Relaxed surfaces of TlKCS3 (Cc)

Miller indices refer to the conventional cell with roughly a = 11.5 Å, b = 6.3 Å, c = 9.2 Å, beta = 118.2°. A slab's termination, or an adsorbate's site, needn't be the most stable one. Unless it was free, the lattice is the bulk crystal's, which may come from another functional.

A (010) slab (8 C, 8 K, 24 S and 8 Tl atoms), relaxed in r2SCAN+rVV10 with the first 18 atoms held:
48
Lattice="9.058 0 0 -5.0631 9.8324 0 0 0 29.5151" pbc="T T F"
S -1.178 3.8 12.598
S 0.693 6.103 12.615
C 4.3 4.93 12.803
C -0.229 4.93 13.469
S 3.351 3.8 13.674
S 5.222 6.103 13.658
Tl 0.378 1.538 14.299
K -1.03 8.225 14.265
S 1.761 9.818 14.321
K 6.03 3.308 15.25
S -0.236 4.902 15.194
Tl 2.376 6.454 15.216
S -3.71 8.716 15.841
S 3.225 1.187 15.858
C 6.831 0.014 16.046
C 2.302 0.014 16.712
S 7.754 1.187 16.9
S 0.819 8.716 16.917
Tl 0.313 1.162 7.681
K -0.932 8.545 7.815
S 2.027 9.224 7.762
S 3.143 1.286 9.323
S -3.656 8.698 9.251
C 1.82 9.645 9.414
S 7.763 1.126 10.112
C 2.295 0.038 10.152
S 0.747 8.752 10.406
K 1.524 3.312 11.109
S 4.284 4.908 11.085
Tl -2.195 6.373 11.122
Tl 5.029 1.633 11.741
K 3.469 8.157 11.858
S -2.765 9.802 11.865
K 1.472 3.241 17.657
S 4.296 4.886 17.651
Tl -2.031 6.55 17.774
Tl 4.865 1.457 18.393
K 3.521 8.228 18.406
S -2.776 9.824 18.43
S -1.251 3.836 19.109
C 4.293 4.954 19.363
S 0.703 6.042 19.403
C -0.177 4.729 20.101
S 5.14 6.202 20.193
S 3.405 3.781 20.264
K 6.128 3.628 21.7
S 0.03 4.308 21.753
Tl 2.31 6.078 21.835

A (11-1) slab (6 C, 6 K, 18 S and 6 Tl atoms), relaxed in r2SCAN+rVV10 with the first 12 atoms held:
36
Lattice="6.4103 0 0 0.4474 8.7794 0 0 0 29.757" pbc="T T F"
S 0.47 8.16 12.912
K 2.254 1.566 13.296
S 5.397 2.108 13.455
C 5.5 0.445 13.878
K 5.185 5.617 14.075
S 2.106 4.52 14.555
S 5.094 8.61 15.245
Tl 1.959 7.347 15.66
C 1.215 3.949 15.917
S 1.267 2.287 16.329
Tl 4.477 2.642 16.385
S 6.658 5.026 16.845
S 3.374 1.574 7.718
K 5.543 3.812 8.185
S 2.305 4.312 8.245
C 2.381 2.632 8.619
K 2.292 7.742 8.843
S 5.474 6.786 9.399
S 1.45 2.003 9.942
Tl 4.808 0.828 10.594
C 4.578 6.19 10.751
S 4.657 4.53 11.17
Tl 1.436 4.793 11.22
S 3.56 7.235 11.662
S 3.603 5.931 18.098
K 5.757 8.183 18.535
S 2.48 8.644 18.582
C 2.595 6.983 19.019
K 1.812 3.359 19.203
S 5.18 2.393 19.757
S 1.726 6.36 20.357
Tl 4.697 5.153 20.905
C 4.269 1.767 21.102
S 4.364 0.119 21.517
Tl 1.214 0.358 21.603
S 3.243 2.827 21.976

A (110) slab (4 C, 4 K, 12 S and 4 Tl atoms), relaxed in r2SCAN+rVV10 with the first 8 atoms held:
24
Lattice="6.4103 0 0 -2.8332 8.3218 0 0 0 26.206" pbc="T T F"
Tl -1.934 6.173 11.252
S 1.267 5.858 11.426
S 4.647 3.256 12.088
K 4.738 0.179 13.012
Tl 1.511 2.518 13.194
S -1.174 7.933 14.067
S 2.116 5.356 14.688
K -1.026 4.831 14.897
Tl 5.095 0.947 7.953
S 2.432 6.512 8.796
S -1.01 3.937 9.289
K 2.256 3.447 9.525
S 0.324 8.283 9.987
C 1.328 6.888 10.053
S 0.056 1.467 10.561
C -0.908 2.897 10.638
C 0.775 0.025 15.482
S -0.233 1.42 15.499
S 3.152 2.936 16.043
C 2.167 4.333 16.084
Tl 1.201 7.514 16.566
S -1.987 7.324 16.862
S 1.182 4.709 17.445
K 1.245 1.761 18.177

A (31-1) slab (8 C, 8 K, 24 S and 8 Tl atoms), relaxed in r2SCAN+rVV10 with the first 22 atoms held:
48
Lattice="8.7908 0 0 4.4583 10.2634 0 0 0 28.455" pbc="T T F"
C 5.428 6.617 12.009
Tl 1.896 1.016 12.128
S 3.771 6.204 12.142
S 7.888 2.154 12.449
Tl 8.859 6.87 12.58
K 4.904 3.322 12.701
S 6.043 7.973 12.88
S 10.201 3.94 13.096
K 11.892 9.229 13.187
C 8.545 3.515 13.28
S 4.388 0.541 14.182
S 7.53 4.474 14.273
C 3.362 1.462 15.21
S 1.704 1.049 15.343
Tl 4.289 6.124 15.329
S 10.28 7.262 15.65
Tl 6.793 1.714 15.781
K 7.296 8.43 15.902
S 3.977 2.817 16.081
S 12.593 9.048 16.297
K 9.825 4.074 16.388
C 10.937 8.623 16.481
S 3.975 0.708 7.812
C 2.93 1.539 8.868
S 1.281 1.097 9
Tl 3.869 5.969 9.101
Tl 6.272 1.566 9.334
K 6.989 8.541 9.407
S 9.884 7.068 9.506
S 12.192 8.973 9.766
S 3.523 2.819 9.889
K 9.25 3.932 10.07
C 10.578 8.533 10.09
S 6.452 5.711 10.961
S 9.586 9.59 11.029
S 6.818 5.617 17.404
S 9.915 9.576 17.48
Tl 2.195 1.066 18.327
C 5.759 6.587 18.373
S 4.113 6.145 18.505
S 8.25 1.982 18.819
K 5.292 3.306 19.085
Tl 9.054 6.654 19.141
S 6.374 8.003 19.129
S 1.741 3.791 19.475
K 12.273 9.107 19.496
C 8.883 3.344 19.709
S 7.877 4.272 20.699
